Relaxed surfaces of TaSi2 (P6222)

Miller indices refer to the conventional cell with roughly a = 4.8 Å, c = 6.6 Å. A slab's termination, or an adsorbate's site, needn't be the most stable one. Unless it was free, the lattice is the bulk crystal's, which may come from another functional.

A (0001) slab with H added as an adsorbate (1 H, 36 Si and 18 Ta atoms), relaxed in r2SCAN with the first 36 atoms held:
55
Lattice="0 8.2769 0 -7.168 4.1385 0 0 0 25.8291" pbc="T T F"
Si -0.012 1.45 6.1
Si -2.377 2.688 6.1
Si -2.401 5.588 6.1
Si -4.767 6.827 6.1
Si -4.791 9.727 6.1
Si -7.156 10.965 6.1
Ta -4.779 4.138 6.28
Ta 0 4.138 6.28
Ta -2.389 8.277 6.28
Si -1.122 0.647 8.362
Ta -3.584 2.069 8.391
Si -6.046 3.492 8.362
Si -1.268 3.492 8.362
Si -3.511 4.785 8.362
Ta -5.973 6.208 8.391
Ta -1.195 6.208 8.391
Si -3.657 7.63 8.362
Si -5.9 8.924 8.362
Ta -1.195 2.069 10.567
Si -3.536 3.488 10.568
Si -6.022 4.789 10.568
Si -1.243 4.789 10.568
Ta -3.584 6.208 10.567
Si -5.925 7.626 10.568
Si -1.146 7.626 10.568
Si -3.632 8.928 10.568
Ta -5.973 10.346 10.567
Si -0.01 1.318 12.761
Si -2.38 2.82 12.761
Ta -4.779 4.138 12.762
Ta 0 4.138 12.762
Si -2.399 5.457 12.761
Si -4.769 6.959 12.761
Ta -2.389 8.277 12.762
Si -4.788 9.595 12.761
Si -7.158 11.097 12.761
Si -3.532 4.799 14.94
Ta -1.196 6.195 14.903
Si -3.649 7.632 14.944
Si -5.896 8.938 14.942
Ta -3.584 2.069 14.965
Si -6.05 3.493 14.969
Si -1.269 3.494 14.964
Ta -5.973 6.207 14.958
Si -1.12 8.908 14.995
Ta -3.571 6.206 17.022
Ta -6.007 10.333 17.048
Ta -1.194 2.098 17.065
Si -3.498 3.475 17.227
Si -1.217 4.866 17.202
Si -5.99 7.766 17.191
Si -3.301 8.841 17.18
Si -1.168 7.43 17.268
Si -5.97 5.452 17.587
H -4.655 2.86 18.235

A (0001) slab with H added as an adsorbate (1 H, 36 Si and 18 Ta atoms), relaxed in r2SCAN with the first 36 atoms held:
55
Lattice="0 8.2769 0 -7.168 4.1385 0 0 0 25.8291" pbc="T T F"
Si -0.012 1.45 6.1
Si -2.377 2.688 6.1
Si -2.401 5.588 6.1
Si -4.767 6.827 6.1
Si -4.791 9.727 6.1
Si -7.156 10.965 6.1
Ta -4.779 4.138 6.28
Ta 0 4.138 6.28
Ta -2.389 8.277 6.28
Si -1.122 0.647 8.362
Ta -3.584 2.069 8.391
Si -6.046 3.492 8.362
Si -1.268 3.492 8.362
Si -3.511 4.785 8.362
Ta -5.973 6.208 8.391
Ta -1.195 6.208 8.391
Si -3.657 7.63 8.362
Si -5.9 8.924 8.362
Ta -1.195 2.069 10.567
Si -3.536 3.488 10.568
Si -6.022 4.789 10.568
Si -1.243 4.789 10.568
Ta -3.584 6.208 10.567
Si -5.925 7.626 10.568
Si -1.146 7.626 10.568
Si -3.632 8.928 10.568
Ta -5.973 10.346 10.567
Si -0.01 1.318 12.761
Si -2.38 2.82 12.761
Ta -4.779 4.138 12.762
Ta 0 4.138 12.762
Si -2.399 5.457 12.761
Si -4.769 6.959 12.761
Ta -2.389 8.277 12.762
Si -4.788 9.595 12.761
Si -7.158 11.097 12.761
Si -6.043 3.505 14.944
Ta -1.193 6.2 14.943
Si -5.886 8.931 14.93
Si -1.117 8.917 14.949
Ta -3.562 10.324 14.93
Si -1.266 3.506 14.957
Si -3.508 4.765 14.962
Ta -5.984 6.224 15.031
Si -3.664 7.613 14.968
Ta -1.29 2.055 17
Ta -3.478 6.185 17.045
Ta -5.936 10.354 17.004
Si -3.558 3.358 17.241
Si -5.657 4.659 17.162
Si -1.169 4.881 17.245
Si -1.238 7.662 17.186
Si -3.608 8.883 17.189
Si -6.242 7.745 17.381
H -5.994 7.268 18.792

A (0001) slab (36 Si and 18 Ta atoms), relaxed in r2SCAN with the first 36 atoms held:
54
Lattice="0 8.2769 0 -7.168 4.1385 0 0 0 25.8291" pbc="T T F"
Si -0.012 1.45 6.1
Si -2.377 2.688 6.1
Si -2.401 5.588 6.1
Si -4.767 6.827 6.1
Si -4.791 9.727 6.1
Si -7.156 10.965 6.1
Ta -4.779 4.138 6.28
Ta 0 4.138 6.28
Ta -2.389 8.277 6.28
Si -1.122 0.647 8.362
Ta -3.584 2.069 8.391
Si -6.046 3.492 8.362
Si -1.268 3.492 8.362
Si -3.511 4.785 8.362
Ta -5.973 6.208 8.391
Ta -1.195 6.208 8.391
Si -3.657 7.63 8.362
Si -5.9 8.924 8.362
Ta -1.195 2.069 10.567
Si -3.536 3.488 10.568
Si -6.022 4.789 10.568
Si -1.243 4.789 10.568
Ta -3.584 6.208 10.567
Si -5.925 7.626 10.568
Si -1.146 7.626 10.568
Si -3.632 8.928 10.568
Ta -5.973 10.346 10.567
Si -0.01 1.318 12.761
Si -2.38 2.82 12.761
Ta -4.779 4.138 12.762
Ta 0 4.138 12.762
Si -2.399 5.457 12.761
Si -4.769 6.959 12.761
Ta -2.389 8.277 12.762
Si -4.788 9.595 12.761
Si -7.158 11.097 12.761
Si -1.274 3.481 14.948
Ta -5.978 6.213 14.942
Ta -1.19 6.2 14.939
Si -3.653 7.638 14.939
Si -5.896 8.935 14.949
Ta -3.586 10.346 14.94
Si -6.046 3.493 14.988
Si -3.52 4.777 14.951
Si -1.122 8.919 14.99
Ta -3.582 6.219 17.016
Ta -1.171 2.113 17.065
Ta -5.997 10.308 17.062
Si -3.823 3.522 17.195
Si -1.321 4.747 17.198
Si -5.884 7.686 17.189
Si -3.265 8.857 17.164
Si -5.955 5.227 17.429
Si -1.197 7.232 17.405
